Relaxed structures: Rb2PdCl4F2

In Rb2PdCl4F2, one Pd atom in 4 was replaced by Co, Ni or Cu. All runs used one cell of 36 atoms, in which the atoms and the lattice relaxed.

Co substituting for Pd in Rb2PdCl4F2 (C2/m), 1 in 4, spin-polarized, relaxed in PBEsol (doubtful):
{"group": "C2/m", "cell": {"a": 13.687, "b": 13.489, "c": 11.684, "beta": 125.13}, "sites": [["Cl", "8j", 0.1246, 0.1169, 0.0228], ["Cl", "8j", 0.1299, 0.3699, 0.5235], ["Cl", "8j", 0.1299, 0.1292, 0.5236], ["Cl", "8j", 0.1302, 0.3798, 0.0238], ["Co", "2a", 0, 0, 0], ["F", "4i", 0.0706, 0, 0.1847], ["F", "4i", 0.0746, 0.5, 0.2], ["F", "8j", 0.075, 0.2494, 0.7001], ["Pd", "2b", 0, 0.5, 0], ["Pd", "4h", 0, 0.2495, 0.5], ["Rb", "4i", 0.1067, 0, 0.7537], ["Rb", "4i", 0.1098, 0.5, 0.7534], ["Rb", "8j", 0.1066, 0.2511, 0.2499]]}

Ni substituting for Pd in Rb2PdCl4F2 (C2/m), 1 in 4, relaxed in r2SCAN:
{"group": "C2/m", "cell": {"a": 13.788, "b": 13.538, "c": 11.788, "beta": 125.35}, "sites": [["Cl", "8j", 0.1252, 0.116, 0.0236], ["Cl", "8j", 0.1301, 0.3703, 0.5237], ["Cl", "8j", 0.1304, 0.1292, 0.5245], ["Cl", "8j", 0.1306, 0.3793, 0.0244], ["F", "4i", 0.0704, 0, 0.1843], ["F", "4i", 0.0747, 0.5, 0.1989], ["F", "8j", 0.0754, 0.2497, 0.6991], ["Ni", "2a", 0, 0, 0], ["Pd", "2b", 0, 0.5, 0], ["Pd", "4h", 0, 0.2497, 0.5], ["Rb", "4i", 0.1046, 0, 0.7525], ["Rb", "4i", 0.1079, 0.5, 0.7522], ["Rb", "8j", 0.1058, 0.2494, 0.2504]]}

Ni substituting for Pd in Rb2PdCl4F2 (C2/m), 1 in 4, relaxed in PBEsol:
{"group": "C2/m", "cell": {"a": 13.659, "b": 13.414, "c": 11.71, "beta": 124.89}, "sites": [["Cl", "8j", 0.1247, 0.1162, 0.0223], ["Cl", "8j", 0.1298, 0.3706, 0.5226], ["Cl", "8j", 0.1301, 0.1288, 0.5233], ["Cl", "8j", 0.1303, 0.379, 0.0234], ["F", "4i", 0.0707, 0, 0.1853], ["F", "4i", 0.0741, 0.5, 0.199], ["F", "8j", 0.0749, 0.2496, 0.6993], ["Ni", "2a", 0, 0, 0], ["Pd", "2b", 0, 0.5, 0], ["Pd", "4h", 0, 0.2497, 0.5], ["Rb", "4i", 0.1058, 0, 0.7527], ["Rb", "4i", 0.1095, 0.5, 0.7525], ["Rb", "8j", 0.1073, 0.2492, 0.2506]]}

Cu substituting for Pd in Rb2PdCl4F2 (C2/m), 1 in 4, spin-polarized, relaxed in r2SCAN:
{"group": "C2/m", "cell": {"a": 13.801, "b": 13.381, "c": 11.864, "beta": 125.12}, "sites": [["Cl", "8j", 0.1292, 0.1178, 0.0251], ["Cl", "8j", 0.1301, 0.3716, 0.5236], ["Cl", "8j", 0.1305, 0.3779, 0.0247], ["Cl", "8j", 0.1312, 0.1285, 0.5258], ["Cu", "2a", 0, 0, 0], ["F", "4i", 0.0713, 0, 0.1925], ["F", "4i", 0.0734, 0.5, 0.1969], ["F", "8j", 0.074, 0.2499, 0.6973], ["Pd", "2b", 0, 0.5, 0], ["Pd", "4h", 0, 0.2499, 0.5], ["Rb", "4i", 0.1024, 0, 0.7508], ["Rb", "4i", 0.1062, 0.5, 0.7508], ["Rb", "8j", 0.1068, 0.2443, 0.2527]]}

Cu substituting for Pd in Rb2PdCl4F2 (C2/m), 1 in 4, spin-polarized, relaxed in PBEsol:
{"group": "C2/m", "cell": {"a": 13.636, "b": 13.252, "c": 11.792, "beta": 124.56}, "sites": [["Cl", "8j", 0.1279, 0.1183, 0.0228], ["Cl", "8j", 0.1299, 0.3721, 0.5221], ["Cl", "8j", 0.1306, 0.3776, 0.0238], ["Cl", "8j", 0.131, 0.1282, 0.5242], ["Cu", "2a", 0, 0, 0], ["F", "4i", 0.0724, 0, 0.1945], ["F", "4i", 0.0727, 0.5, 0.1967], ["F", "8j", 0.0738, 0.25, 0.6972], ["Pd", "2b", 0, 0.5, 0], ["Pd", "4h", 0, 0.25, 0.5], ["Rb", "4i", 0.1036, 0, 0.7509], ["Rb", "4i", 0.1084, 0.5, 0.7515], ["Rb", "8j", 0.1084, 0.2437, 0.2526]]}
